Relaxed structures from a DFT study of a Si vacancy near the interface of SiO2 on 4H-SiC(11-20)

They can include metastable forms and reference structures, such as a clean host or a free molecule. Learned potentials proposed many of the starting structures, and made any amorphous part.

A periodic cell (C80H4O57Si105, charge +2), relaxed in HSE06:
246
Lattice="10.6618 0 0 0 10.0772 0 0.455 0.5969 26.1351" pbc="T T T"
C 8.127 2.08 0.541
Si 2.837 0.136 0.638
C 2.854 2.05 0.609
Si 6.365 7.573 0.644
C 6.465 9.472 0.575
Si 8.164 0.184 0.697
Si 4.592 5.157 0.733
C 4.575 7.046 0.673
C 10.084 7.189 0.743
Si 1.045 2.611 0.768
Si 6.361 2.683 0.789
C 0.958 4.505 0.797
C 6.353 4.553 0.844
Si 9.945 5.321 0.794
C 1.118 9.482 0.773
Si 1.206 7.638 0.9
Si 5.481 0.1 2.079
Si 9.035 2.7 2.131
Si 0.183 0.157 2.237
Si 3.711 2.643 2.199
C 7.306 7.068 2.212
Si 9.093 7.733 2.225
C 3.732 9.582 2.246
C 9.055 9.621 2.222
C 0.133 2.036 2.272
C 5.485 1.963 2.297
C 3.711 4.53 2.261
C 9.045 4.589 2.29
Si 1.93 5.14 2.299
Si 7.264 5.156 2.33
Si 3.741 7.68 2.252
C 2.013 7.01 2.39
Si 8.213 0.178 3.722
C 8.123 2.039 3.734
Si 6.415 7.667 3.715
Si 2.886 0.197 3.791
C 2.8 2.065 3.751
Si 6.335 2.571 3.836
Si 1.013 2.681 3.8
C 1.034 4.561 3.834
Si 4.592 5.173 3.801
Si 9.929 5.206 3.816
C 4.645 7.117 3.788
C 9.943 7.111 3.79
Si 1.074 7.714 3.834
C 1.094 9.608 3.796
C 6.343 4.494 3.852
Si 0.143 0.181 5.306
C 0.121 2.065 5.328
Si 3.657 2.661 5.314
Si 9.014 2.699 5.306
C 3.707 4.555 5.331
C 9.014 4.589 5.33
Si 7.236 5.196 5.344
C 7.247 7.142 5.293
Si 9.038 7.727 5.315
Si 3.763 7.761 5.343
C 8.979 9.618 5.288
C 5.402 1.818 5.421
Si 1.933 5.213 5.352
C 1.974 7.133 5.357
C 3.923 9.722 5.361
C 5.235 0.322 5.713
C 6.189 9.73 6.666
Si 8.067 0.224 6.805
C 8.117 2.095 6.837
C 9.916 7.122 6.844
Si 6.309 7.772 6.815
C 1.02 9.627 6.837
Si 2.782 0.212 6.896
C 2.768 2.083 6.854
Si 0.994 2.711 6.876
Si 6.344 2.677 6.892
C 1.019 4.598 6.87
C 6.337 4.571 6.859
Si 4.571 5.207 6.874
Si 9.907 5.226 6.869
C 4.579 7.1 6.86
Si 1.037 7.736 6.874
C 7.224 7.153 8.339
C 8.96 9.644 8.335
Si 5.399 0.22 8.418
Si 10.759 0.199 8.385
C 5.435 2.091 8.415
C 10.767 2.089 8.404
Si 3.657 2.719 8.4
Si 8.998 2.72 8.4
C 3.675 4.598 8.398
C 9.005 4.608 8.386
Si 1.9 5.228 8.419
Si 7.229 5.235 8.394
C 1.907 7.123 8.402
Si 3.678 7.734 8.397
Si 9.008 7.753 8.376
C 3.658 9.629 8.392
C 2.764 2.08 9.907
C 8.1 2.092 9.919
C 1.01 4.601 9.941
C 6.346 4.609 9.927
Si 4.569 5.229 9.942
Si 9.899 5.237 9.928
C 4.577 7.12 9.902
C 9.899 7.133 9.904
Si 6.348 7.748 9.909
Si 1.009 7.752 9.937
C 0.977 9.644 9.918
C 6.33 9.638 9.889
Si 2.753 10.267 9.94
Si 8.104 10.277 9.91
Si 0.991 2.714 9.963
Si 6.331 2.721 9.959
Si 3.648 2.706 11.446
C 9.017 4.606 11.449
C 7.263 7.132 11.426
Si 3.684 7.736 11.438
C 8.983 9.648 11.435
C 5.425 2.093 11.478
C 10.753 2.105 11.508
Si 8.985 2.718 11.47
C 3.678 4.587 11.461
Si 1.911 5.235 11.485
Si 7.242 5.236 11.47
C 1.91 7.129 11.453
Si 9.032 7.761 11.456
C 3.655 9.627 11.451
Si 5.416 10.281 11.454
Si 10.756 10.284 11.477
C 2.714 2.06 12.911
C 4.633 7.06 12.893
Si 6.365 7.764 12.949
C 8.066 2.073 12.988
Si 6.314 2.714 13.042
C 1.063 4.646 13.046
C 6.361 4.596 13.01
Si 4.58 5.183 13.014
Si 9.934 5.257 12.971
C 9.936 7.14 12.989
Si 1.056 7.769 13.014
C 0.977 9.645 12.998
C 6.285 9.654 12.969
Si 2.743 10.259 12.995
Si 8.063 10.254 12.979
Si 0.998 2.749 13.069
Si 3.552 2.621 14.439
Si 8.96 2.756 14.443
Si 3.843 7.709 14.397
C 9.018 4.636 14.469
Si 7.269 5.328 14.494
C 2.061 7.233 14.523
C 7.244 7.187 14.488
Si 9.003 7.726 14.52
C 3.694 9.551 14.481
C 8.968 9.582 14.452
Si 10.676 10.242 14.509
C 5.34 2.068 14.56
C 10.705 2.063 14.59
C 3.708 4.523 14.588
Si 1.977 5.354 14.6
Si 5.424 10.249 14.572
H 8.47 9.96 15.353
H 2.855 2.102 15.631
O 4.746 7.293 15.723
O 6.413 5.032 15.847
O 0.942 5.085 15.817
O 9.684 6.948 15.834
O 0.542 9.479 15.848
O 3.04 9.504 15.785
O 6.188 9.492 15.811
O 5.456 2.713 15.853
Si 9.999 5.34 15.91
O 8.442 2.364 15.96
O 0.319 2.464 15.97
Si 4.975 4.301 15.993
Si 6.28 7.848 15.969
Si 1.77 8.431 15.961
Si 9.674 2.834 16.938
O 9.584 4.451 17.207
O 1.67 7.63 17.343
O 4.353 4.609 17.434
O 6.928 7.521 17.418
O 9.692 2.096 18.335
Si 1.74 7.796 18.947
Si 7.165 8.135 18.914
Si 4.549 4.262 18.992
O 8.614 8.868 18.971
O 3.321 8.015 19.224
O 5.858 9.064 19.161
O 4.05 2.774 19.275
O 0.641 8.922 19.34
O 6.108 4.338 19.38
O 3.679 10.41 19.643
O 1.398 6.482 19.838
Si 9.319 2.118 19.903
O 3.71 5.269 19.904
Si 4.406 9.017 19.861
Si 9.848 9.212 19.983
O 7.769 2.46 20.137
O 7.203 7.087 20.138
Si 3.317 1.743 20.244
O 1.737 2.039 20.253
O 9.69 0.663 20.443
Si 6.887 3.701 20.644
O 10.166 3.195 20.751
Si 2.45 5.705 20.801
Si 0.993 2.997 21.312
O 7.756 4.868 21.325
O 1.709 4.433 21.45
O 9.761 8.412 21.381
O 4.601 8.647 21.424
Si 7.196 6.353 21.573
O 3.747 1.79 21.803
O 5.853 3.24 21.78
O 3.036 6.604 22.024
O 5.686 6.366 22.171
Si 4.426 7.358 22.374
Si 5.031 2.198 22.662
O 8.143 6.99 22.724
O 1.032 2.297 22.793
Si 9.031 8.331 22.8
O 5.929 0.911 22.994
O 8.037 9.552 23.15
Si 7.223 0.634 23.902
O 4.427 7.869 23.916
O 8.118 1.984 23.963
O 10.172 8.251 23.965
O 4.571 2.861 24.062
O 10.072 3.753 24.095
Si 0.888 3.106 24.17
O 2.249 3.992 24.385
O 7.604 4.506 24.474
Si 8.675 3.268 24.753
Si 3.672 3.634 25.126
Si 3.988 8.316 25.378
Si 10.356 8.945 25.394
O 6.525 10.423 25.377
Si 7.789 5.742 25.521
O 7.461 7.357 25.475
O 3.918 9.954 25.53
O 9.215 10.084 25.539
O 0.794 2.417 25.648
O 4.345 5.056 25.562
O 1.024 9.918 25.566
O 9.392 5.61 25.713
O 2.506 7.711 25.728
H 6.014 2.817 25.791
H 1.932 5.499 26.056

A periodic cell (C80H4O57Si105, charge +1, net moment 1 μB), relaxed in HSE06:
246
Lattice="10.6618 0 0 0 10.0772 0 0.455 0.5969 26.1351" pbc="T T T"
C 8.076 2.146 0.548
Si 2.756 0.183 0.619
C 2.794 2.106 0.586
C 6.383 9.55 0.631
Si 8.078 0.243 0.748
Si 4.549 5.222 0.726
C 4.524 7.109 0.662
Si 6.314 7.657 0.687
Si 0.993 2.663 0.77
Si 6.307 2.768 0.766
C 0.907 4.56 0.796
C 6.316 4.64 0.842
Si 9.897 5.386 0.809
C 10.015 7.255 0.772
C 1.031 9.546 0.768
Si 1.142 7.702 0.905
Si 8.991 2.759 2.144
Si 0.076 0.201 2.245
Si 5.399 0.188 2.161
C 5.43 2.069 2.239
Si 3.669 2.699 2.173
C 3.663 4.581 2.246
Si 3.695 7.739 2.244
C 3.636 9.642 2.182
C 0.086 2.085 2.269
C 8.999 4.655 2.291
Si 1.892 5.189 2.292
Si 7.221 5.264 2.334
C 7.231 7.168 2.274
Si 9.016 7.804 2.264
C 8.946 9.688 2.288
C 1.964 7.058 2.381
Si 2.788 0.203 3.724
C 2.76 2.086 3.723
C 8.108 2.115 3.733
Si 8.04 0.235 3.814
Si 0.988 2.705 3.79
Si 6.319 2.677 3.764
C 1.006 4.588 3.83
C 6.326 4.578 3.832
Si 4.564 5.218 3.777
Si 9.899 5.232 3.816
C 4.599 7.116 3.77
C 9.908 7.134 3.803
Si 1.033 7.741 3.832
Si 6.326 7.809 3.808
C 1.006 9.63 3.776
C 6.196 9.733 3.862
C 5.238 0.329 4.908
C 5.407 1.862 5.228
C 3.859 9.721 5.221
Si 0.128 0.184 5.318
C 0.113 2.07 5.329
Si 3.67 2.67 5.263
Si 9.001 2.696 5.288
C 3.698 4.572 5.314
C 9.007 4.589 5.344
Si 1.928 5.223 5.335
Si 7.229 5.205 5.34
C 1.964 7.139 5.348
C 7.244 7.146 5.335
Si 9.029 7.737 5.329
Si 3.75 7.79 5.287
C 8.969 9.623 5.33
Si 2.877 0.191 6.788
C 8.109 2.023 6.84
C 2.802 2.072 6.821
Si 6.322 2.589 6.8
C 6.346 4.516 6.844
Si 4.593 5.192 6.842
C 4.618 7.129 6.836
C 1.074 9.622 6.827
Si 1.022 2.691 6.856
C 1.036 4.581 6.865
Si 9.924 5.207 6.86
C 9.938 7.106 6.854
Si 1.06 7.732 6.865
Si 6.397 7.672 6.896
Si 8.174 10.226 6.897
C 3.744 9.594 8.336
C 5.481 2.01 8.37
C 10.8 2.055 8.396
Si 3.693 2.669 8.359
Si 9.022 2.668 8.389
C 3.714 4.564 8.38
C 9.036 4.557 8.384
Si 1.933 5.196 8.4
Si 7.256 5.153 8.385
C 1.947 7.094 8.393
C 7.285 7.072 8.396
Si 3.718 7.708 8.376
Si 9.066 7.7 8.399
C 9.052 9.591 8.4
Si 0.181 10.244 8.38
Si 5.508 10.208 8.426
C 2.811 2.043 9.887
C 8.142 2.041 9.922
Si 1.033 2.675 9.945
Si 6.37 2.658 9.931
C 6.377 4.547 9.924
C 1.052 4.561 9.934
Si 4.604 5.183 9.923
Si 9.939 5.186 9.922
C 4.619 7.079 9.893
C 9.955 7.081 9.921
Si 1.064 7.712 9.931
Si 6.394 7.69 9.934
C 1.054 9.606 9.916
C 6.394 9.581 9.926
Si 2.832 10.232 9.905
Si 8.166 10.227 9.938
Si 3.691 2.663 11.426
C 9.058 4.558 11.448
C 7.311 7.077 11.444
Si 3.731 7.692 11.428
C 3.709 9.584 11.438
C 5.467 2.044 11.466
C 10.798 2.062 11.502
Si 9.028 2.672 11.463
C 3.719 4.544 11.451
Si 1.953 5.192 11.474
Si 7.282 5.18 11.463
C 1.958 7.087 11.454
Si 9.082 7.712 11.463
C 9.044 9.599 11.455
Si 5.468 10.233 11.461
Si 10.819 10.242 11.47
C 2.758 2.017 12.898
C 4.677 7.017 12.89
C 8.108 2.028 12.985
Si 6.354 2.667 13.031
C 6.402 4.55 13.008
C 1.106 4.604 13.04
Si 4.621 5.139 13.001
Si 9.976 5.213 12.966
C 9.983 7.095 12.997
Si 1.102 7.726 13.011
Si 6.41 7.718 12.956
C 1.028 9.602 12.997
C 6.334 9.61 12.98
Si 2.792 10.215 12.981
Si 8.113 10.209 12.987
Si 1.041 2.707 13.059
Si 3.592 2.578 14.425
Si 9.001 2.716 14.434
Si 3.884 7.666 14.392
C 9.06 4.595 14.466
Si 7.31 5.284 14.491
C 7.287 7.144 14.498
C 2.102 7.191 14.526
Si 9.047 7.683 14.523
C 3.74 9.507 14.474
C 9.014 9.54 14.46
Si 10.722 10.205 14.501
C 5.379 2.025 14.554
C 10.745 2.024 14.584
C 3.748 4.48 14.575
Si 2.018 5.311 14.592
Si 5.469 10.205 14.573
H 8.525 9.918 15.365
H 2.891 2.063 15.616
O 4.784 7.251 15.721
O 5.491 2.674 15.848
O 0.984 5.041 15.811
O 6.451 4.988 15.844
O 9.727 6.905 15.838
O 0.588 9.454 15.845
O 3.083 9.465 15.778
O 6.226 9.45 15.818
O 8.475 2.325 15.949
Si 10.041 5.298 15.904
O 0.351 2.42 15.971
Si 5.009 4.263 15.983
Si 6.317 7.807 15.973
Si 1.808 8.397 15.958
Si 9.702 2.794 16.932
O 9.623 4.412 17.201
O 4.372 4.591 17.411
O 6.949 7.481 17.429
O 1.668 7.62 17.35
O 9.691 2.066 18.334
Si 7.147 8.116 18.924
Si 4.537 4.302 18.986
Si 1.697 7.813 18.954
O 8.576 8.883 18.991
O 5.827 9.029 19.135
O 3.259 8.088 19.246
O 3.953 2.857 19.307
O 0.582 8.922 19.343
O 6.096 4.34 19.374
O 3.756 10.476 19.626
O 1.371 6.488 19.831
Si 9.312 2.134 19.901
O 3.729 5.376 19.85
Si 4.391 9.043 19.866
Si 9.802 9.227 20.012
O 7.766 2.493 20.128
O 7.182 7.082 20.154
Si 3.293 1.764 20.261
O 1.698 1.974 20.273
O 9.66 0.682 20.462
O 10.171 3.225 20.718
Si 6.867 3.715 20.651
Si 2.454 5.725 20.773
Si 0.988 2.994 21.303
O 1.763 4.405 21.373
O 7.717 4.883 21.352
O 9.701 8.444 21.413
O 4.581 8.668 21.424
Si 7.155 6.368 21.602
O 3.705 1.809 21.819
O 5.812 3.239 21.754
O 3.004 6.625 22.007
O 5.639 6.384 22.18
Si 4.385 7.386 22.386
Si 4.986 2.232 22.68
O 8.084 7.033 22.747
O 0.991 2.346 22.797
Si 8.961 8.383 22.837
O 5.875 0.95 23.029
O 7.968 9.605 23.176
O 4.36 7.904 23.916
Si 7.167 0.69 23.956
O 8.055 2.049 23.974
O 4.515 2.946 24.04
O 10.097 8.304 23.996
O 10.015 3.801 24.074
Si 0.834 3.167 24.172
O 2.194 4.058 24.366
O 7.573 4.589 24.476
Si 8.625 3.33 24.772
Si 3.614 3.698 25.125
Si 3.922 8.373 25.38
Si 10.265 9.002 25.43
O 6.45 10.503 25.419
Si 7.755 5.825 25.534
O 7.443 7.447 25.512
O 3.821 10.009 25.488
O 0.737 2.48 25.643
O 4.295 5.118 25.553
O 0.932 9.973 25.56
O 9.122 10.139 25.578
H 5.996 2.943 25.728
O 9.361 5.673 25.71
O 2.439 7.768 25.729
H 1.882 5.553 26.056

A periodic cell (C80H4O57Si105, net moment 2 μB), relaxed in HSE06:
246
Lattice="10.6618 0 0 0 10.0772 0 0.455 0.5969 26.1351" pbc="T T T"
C 8.112 2.078 0.546
C 6.405 9.498 0.508
Si 2.801 0.14 0.649
C 2.833 2.06 0.615
Si 8.118 0.171 0.71
Si 4.586 5.17 0.748
C 4.569 7.058 0.677
C 10.084 7.177 0.749
Si 6.359 7.598 0.659
Si 1.03 2.612 0.795
Si 6.341 2.691 0.802
C 0.95 4.504 0.814
Si 9.934 5.31 0.823
C 1.088 9.487 0.771
C 6.345 4.563 0.856
Si 1.202 7.643 0.913
Si 5.437 0.103 2.013
Si 3.707 2.655 2.211
Si 9.005 2.666 2.168
C 7.303 7.084 2.213
Si 9.081 7.731 2.231
C 3.675 9.601 2.214
C 9.026 9.61 2.223
Si 0.144 0.146 2.253
C 0.119 2.029 2.287
C 5.462 1.978 2.28
C 3.708 4.548 2.273
C 9.029 4.572 2.307
Si 1.93 5.147 2.316
Si 3.752 7.709 2.271
Si 7.253 5.183 2.35
C 2.017 7.016 2.399
C 8.088 1.963 3.744
Si 6.511 7.852 3.746
Si 2.879 0.184 3.794
C 2.799 2.064 3.76
Si 6.319 2.553 3.839
Si 1.014 2.67 3.814
C 1.03 4.555 3.843
Si 4.617 5.216 3.807
Si 9.921 5.193 3.828
C 9.939 7.099 3.798
C 4.699 7.174 3.792
Si 1.067 7.714 3.842
C 1.078 9.604 3.801
Si 8.093 10.092 3.77
C 6.346 4.496 3.855
Si 0.14 0.163 5.322
C 0.117 2.051 5.337
Si 3.676 2.667 5.323
Si 8.994 2.654 5.297
C 3.71 4.572 5.329
C 9.012 4.556 5.337
Si 7.238 5.195 5.346
C 7.267 7.106 5.317
Si 9.042 7.715 5.337
Si 3.772 7.787 5.328
C 9.024 9.599 5.326
C 5.407 1.856 5.412
Si 1.938 5.215 5.353
C 1.976 7.13 5.361
C 3.867 9.717 5.373
C 5.246 0.319 5.689
C 6.208 9.714 6.727
Si 8.065 0.188 6.808
C 8.108 2.071 6.847
Si 6.332 7.777 6.811
Si 2.801 0.192 6.868
C 2.771 2.079 6.858
Si 1 2.696 6.873
Si 6.326 2.667 6.88
C 1.024 4.585 6.876
C 6.34 4.564 6.869
Si 4.579 5.214 6.867
Si 9.909 5.204 6.865
C 4.589 7.106 6.858
C 9.931 7.098 6.862
Si 1.044 7.734 6.876
C 1.025 9.621 6.86
Si 5.427 0.192 8.387
C 5.437 2.078 8.421
C 10.767 2.078 8.411
Si 3.664 2.704 8.39
Si 8.994 2.7 8.389
C 3.681 4.59 8.4
C 9.006 4.591 8.393
Si 1.908 5.219 8.412
Si 7.231 5.227 8.388
C 1.918 7.113 8.409
C 7.231 7.141 8.356
Si 3.689 7.737 8.386
Si 9.014 7.74 8.377
C 3.666 9.624 8.401
C 8.967 9.629 8.357
Si 10.762 10.261 8.382
C 2.767 2.072 9.912
C 8.101 2.079 9.927
Si 6.329 2.706 9.948
C 1.014 4.59 9.945
C 6.35 4.597 9.934
Si 4.574 5.221 9.932
Si 9.902 5.224 9.921
C 4.584 7.112 9.906
C 9.907 7.119 9.915
Si 1.017 7.743 9.931
Si 6.355 7.745 9.908
C 0.984 9.635 9.929
C 6.329 9.631 9.913
Si 2.765 10.257 9.925
Si 8.102 10.261 9.911
Si 0.994 2.702 9.955
Si 3.65 2.696 11.439
C 7.269 7.121 11.435
Si 3.691 7.729 11.429
C 8.989 9.637 11.446
C 5.427 2.084 11.485
C 10.755 2.095 11.515
Si 8.986 2.706 11.463
C 3.682 4.578 11.463
C 9.021 4.594 11.453
Si 1.916 5.225 11.478
Si 7.245 5.226 11.463
C 1.916 7.119 11.458
Si 9.038 7.751 11.453
C 3.658 9.619 11.457
Si 5.423 10.269 11.451
Si 10.762 10.273 11.473
C 2.716 2.051 12.915
C 4.639 7.052 12.896
Si 6.371 7.757 12.946
C 8.068 2.063 12.993
Si 6.314 2.704 13.037
C 1.067 4.637 13.048
C 6.365 4.587 13.015
Si 4.585 5.175 13.004
Si 9.937 5.247 12.965
C 9.942 7.129 12.995
Si 1.061 7.76 13.007
C 0.982 9.636 13.005
C 6.288 9.646 12.98
Si 2.748 10.249 12.989
Si 8.067 10.243 12.979
Si 0.999 2.739 13.065
Si 3.554 2.613 14.434
Si 8.961 2.748 14.439
Si 3.848 7.701 14.392
C 9.022 4.628 14.471
Si 7.272 5.32 14.49
C 2.065 7.225 14.525
C 7.248 7.179 14.493
Si 9.008 7.718 14.517
C 3.699 9.543 14.482
C 8.972 9.574 14.458
Si 10.681 10.233 14.507
C 5.341 2.061 14.562
C 10.705 2.055 14.595
C 3.711 4.516 14.586
Si 1.98 5.345 14.593
Si 5.429 10.241 14.569
H 8.476 9.95 15.36
H 2.863 2.104 15.634
O 4.748 7.289 15.727
O 6.417 5.028 15.85
O 0.947 5.078 15.817
O 9.687 6.94 15.839
O 3.043 9.499 15.788
O 6.187 9.488 15.82
O 5.46 2.709 15.858
Si 10.003 5.333 15.903
O 0.546 9.474 15.854
O 8.438 2.363 15.962
O 0.315 2.452 15.983
Si 4.977 4.297 15.983
Si 6.282 7.845 15.964
Si 1.774 8.425 15.952
Si 9.668 2.832 16.938
O 9.589 4.45 17.208
O 1.673 7.627 17.34
O 4.354 4.612 17.425
O 6.927 7.524 17.421
O 9.661 2.105 18.343
Si 1.742 7.811 18.939
Si 7.163 8.141 18.913
Si 4.549 4.279 18.984
O 8.614 8.871 18.976
O 3.319 8.05 19.215
O 5.861 9.077 19.163
O 4.008 2.809 19.283
O 0.64 8.938 19.323
O 6.113 4.327 19.36
O 3.705 10.44 19.639
O 1.407 6.497 19.832
Si 9.309 2.126 19.916
O 3.732 5.314 19.887
Si 4.41 9.037 19.866
Si 9.851 9.216 19.986
O 7.191 7.089 20.129
O 7.761 2.467 20.173
Si 3.309 1.758 20.257
O 1.722 2.018 20.267
O 9.685 0.667 20.442
O 10.168 3.206 20.746
Si 6.872 3.717 20.653
Si 2.464 5.719 20.792
Si 0.993 2.999 21.321
O 7.744 4.887 21.319
O 1.73 4.429 21.408
O 9.793 8.405 21.374
O 4.59 8.661 21.424
Si 7.187 6.373 21.577
O 3.739 1.806 21.809
O 5.801 3.299 21.766
O 3.034 6.616 22.017
O 5.677 6.389 22.168
Si 4.417 7.378 22.392
Si 5.025 2.228 22.668
O 8.14 7.024 22.703
O 1.025 2.32 22.8
Si 9.043 8.354 22.795
O 5.968 0.959 22.916
O 8.068 9.603 23.067
Si 7.243 0.659 23.86
O 8.128 2.013 23.95
O 4.407 7.889 23.921
O 10.161 8.259 23.969
O 4.557 2.867 24.066
O 10.066 3.768 24.094
Si 0.881 3.126 24.19
O 2.251 4.002 24.374
O 7.607 4.527 24.478
Si 8.672 3.284 24.785
Si 3.662 3.639 25.151
O 6.512 10.38 25.276
Si 3.98 8.335 25.4
Si 10.327 8.939 25.419
Si 7.779 5.753 25.55
O 7.454 7.365 25.477
O 3.887 9.971 25.521
O 9.172 10.067 25.538
O 4.341 5.062 25.567
O 0.982 9.924 25.564
O 0.785 2.432 25.655
O 9.385 5.605 25.73
O 2.498 7.721 25.729
H 6.02 2.838 25.778
H 1.922 5.499 26.073

A periodic cell (C80H4O57Si105, charge -1, net moment 3 μB), relaxed in HSE06:
246
Lattice="10.6618 0 0 0 10.0772 0 0.455 0.5969 26.1351" pbc="T T T"
C 8.108 2.112 0.538
Si 2.803 0.146 0.635
C 2.828 2.072 0.594
C 6.406 9.522 0.587
Si 8.112 0.203 0.727
Si 4.573 5.183 0.743
C 4.551 7.07 0.669
C 10.053 7.218 0.75
Si 6.345 7.619 0.676
Si 1.028 2.632 0.785
Si 6.331 2.718 0.785
C 0.937 4.528 0.793
C 6.335 4.586 0.834
Si 9.924 5.349 0.809
C 1.083 9.51 0.753
Si 1.177 7.667 0.906
Si 5.444 0.144 2.151
Si 0.131 0.166 2.228
Si 3.701 2.661 2.201
Si 9.024 2.721 2.153
C 7.277 7.089 2.22
Si 9.044 7.771 2.245
C 3.672 9.611 2.196
C 9.026 9.657 2.226
C 0.122 2.05 2.268
C 5.46 2.029 2.259
C 3.684 4.545 2.253
C 9.031 4.612 2.282
Si 1.914 5.157 2.306
Si 7.252 5.214 2.324
Si 3.722 7.71 2.266
C 1.985 7.028 2.384
C 6.448 9.548 3.547
C 2.791 2.056 3.743
C 8.139 2.083 3.725
Si 2.819 0.167 3.758
Si 8.123 0.194 3.769
Si 6.348 2.648 3.796
Si 1.015 2.673 3.803
C 1.014 4.555 3.827
C 6.353 4.563 3.817
Si 4.581 5.189 3.797
Si 9.911 5.211 3.818
C 4.613 7.088 3.782
C 9.916 7.112 3.79
Si 1.038 7.721 3.836
Si 6.374 7.728 3.775
C 1.024 9.609 3.761
Si 0.135 0.163 5.312
C 0.128 2.056 5.332
C 5.462 2.192 5.329
Si 3.689 2.658 5.3
Si 9.015 2.689 5.297
C 3.678 4.568 5.325
C 9.018 4.577 5.338
Si 1.912 5.2 5.346
Si 7.238 5.201 5.343
C 7.253 7.098 5.313
Si 3.712 7.73 5.314
Si 9.018 7.735 5.32
C 3.545 9.562 5.3
C 9.015 9.623 5.302
C 1.919 7.088 5.355
Si 2.809 0.169 6.838
Si 8.118 0.176 6.832
C 2.789 2.06 6.844
C 8.132 2.067 6.843
C 4.586 7.092 6.847
Si 6.353 7.735 6.837
Si 1.018 2.682 6.867
Si 6.348 2.668 6.858
C 1.02 4.571 6.879
C 6.358 4.575 6.882
Si 4.582 5.199 6.853
Si 9.91 5.21 6.864
C 9.913 7.106 6.857
Si 1.029 7.731 6.868
C 1.014 9.617 6.863
C 6.424 9.568 6.974
C 5.455 2.064 8.405
C 10.787 2.065 8.412
Si 3.682 2.684 8.372
Si 9.013 2.688 8.383
C 3.689 4.573 8.394
C 9.023 4.576 8.397
Si 1.917 5.207 8.402
Si 7.248 5.208 8.399
C 1.921 7.103 8.402
C 7.254 7.095 8.388
Si 3.698 7.727 8.37
Si 9.021 7.734 8.384
C 3.681 9.613 8.386
C 9.022 9.622 8.387
Si 10.789 10.248 8.393
Si 5.453 10.25 8.37
C 2.786 2.059 9.907
C 8.117 2.066 9.925
Si 1.013 2.69 9.947
Si 6.34 2.686 9.936
C 1.03 4.578 9.946
C 6.359 4.575 9.94
Si 4.586 5.205 9.921
Si 9.917 5.211 9.918
C 4.592 7.098 9.9
C 9.925 7.105 9.921
Si 1.033 7.732 9.927
Si 6.367 7.733 9.907
C 1.015 9.623 9.937
C 6.34 9.621 9.935
Si 2.792 10.243 9.914
Si 8.117 10.246 9.91
Si 3.667 2.681 11.43
C 7.281 7.107 11.442
Si 3.706 7.716 11.421
C 5.441 2.068 11.486
C 10.77 2.082 11.513
Si 9 2.692 11.456
C 3.696 4.564 11.461
C 9.034 4.581 11.454
Si 1.931 5.212 11.472
Si 7.257 5.21 11.46
C 1.931 7.106 11.46
Si 9.051 7.738 11.451
C 3.677 9.605 11.459
C 9.006 9.624 11.453
Si 5.441 10.253 11.456
Si 10.78 10.26 11.468
C 2.731 2.037 12.912
C 4.652 7.038 12.896
Si 6.385 7.744 12.946
C 8.081 2.05 12.992
Si 6.327 2.689 13.032
C 1.081 4.625 13.047
C 6.378 4.573 13.018
Si 4.598 5.162 12.997
Si 9.95 5.234 12.96
C 9.956 7.116 12.998
Si 1.075 7.747 13.003
C 0.998 9.623 13.007
C 6.304 9.633 12.992
Si 2.764 10.234 12.984
Si 8.083 10.229 12.979
Si 1.014 2.726 13.057
Si 3.567 2.6 14.427
Si 8.975 2.736 14.433
Si 3.861 7.688 14.388
C 9.035 4.616 14.471
Si 7.284 5.307 14.488
C 2.078 7.213 14.526
C 7.262 7.167 14.497
Si 9.022 7.706 14.515
C 3.714 9.53 14.483
C 8.987 9.561 14.461
Si 10.695 10.221 14.502
C 5.354 2.048 14.562
C 10.719 2.043 14.589
C 3.724 4.503 14.583
Si 1.992 5.332 14.587
Si 5.444 10.227 14.571
H 8.493 9.936 15.365
H 2.878 2.094 15.631
O 4.759 7.276 15.728
O 0.961 5.068 15.817
O 9.699 6.929 15.842
O 3.056 9.486 15.791
O 6.196 9.476 15.83
O 5.475 2.699 15.858
O 6.43 5.016 15.853
Si 10.017 5.322 15.898
Si 1.784 8.416 15.947
O 0.56 9.47 15.855
O 0.333 2.441 15.979
O 8.454 2.352 15.959
Si 4.989 4.285 15.976
Si 6.293 7.831 15.962
Si 9.686 2.822 16.929
O 9.607 4.439 17.206
O 1.667 7.628 17.343
O 4.361 4.603 17.418
O 6.931 7.508 17.425
O 9.682 2.095 18.336
Si 1.723 7.81 18.941
Si 7.156 8.13 18.914
Si 4.548 4.286 18.98
O 8.597 8.879 18.983
O 3.294 8.063 19.229
O 5.849 9.059 19.158
O 3.988 2.828 19.295
O 0.616 8.927 19.338
O 6.109 4.327 19.362
O 3.724 10.452 19.627
O 1.395 6.489 19.826
Si 9.318 2.134 19.904
O 3.737 5.339 19.869
Si 4.401 9.037 19.867
Si 9.829 9.221 20
O 7.771 2.479 20.148
O 7.19 7.082 20.132
Si 3.308 1.758 20.261
O 1.717 1.997 20.272
O 9.681 0.677 20.445
O 10.178 3.216 20.731
Si 6.872 3.712 20.651
Si 2.465 5.72 20.78
Si 0.996 2.994 21.319
O 7.734 4.885 21.326
O 1.75 4.417 21.385
O 9.748 8.428 21.393
O 4.582 8.664 21.425
Si 7.174 6.371 21.584
O 3.737 1.795 21.811
O 5.809 3.262 21.753
O 3.022 6.621 22.006
O 5.658 6.385 22.157
Si 4.404 7.381 22.394
Si 5.017 2.223 22.682
O 8.116 7.03 22.711
O 1.018 2.328 22.797
Si 9.004 8.372 22.821
O 5.934 0.951 22.979
O 8.015 9.604 23.114
Si 7.218 0.675 23.927
O 8.099 2.036 23.95
O 4.391 7.887 23.918
O 4.54 2.91 24.046
O 10.136 8.285 23.975
O 10.05 3.777 24.073
Si 0.867 3.144 24.187
O 2.237 4.022 24.357
O 7.605 4.561 24.459
Si 8.657 3.308 24.784
Si 3.647 3.662 25.148
Si 3.961 8.343 25.4
Si 10.302 8.976 25.426
O 6.493 10.447 25.36
Si 7.77 5.785 25.539
O 7.444 7.401 25.477
O 0.964 9.952 25.547
O 3.874 9.98 25.491
O 9.145 10.106 25.533
O 0.773 2.453 25.646
O 4.325 5.087 25.552
H 6.033 2.879 25.741
O 9.379 5.639 25.709
O 2.472 7.74 25.718
H 1.92 5.525 26.061
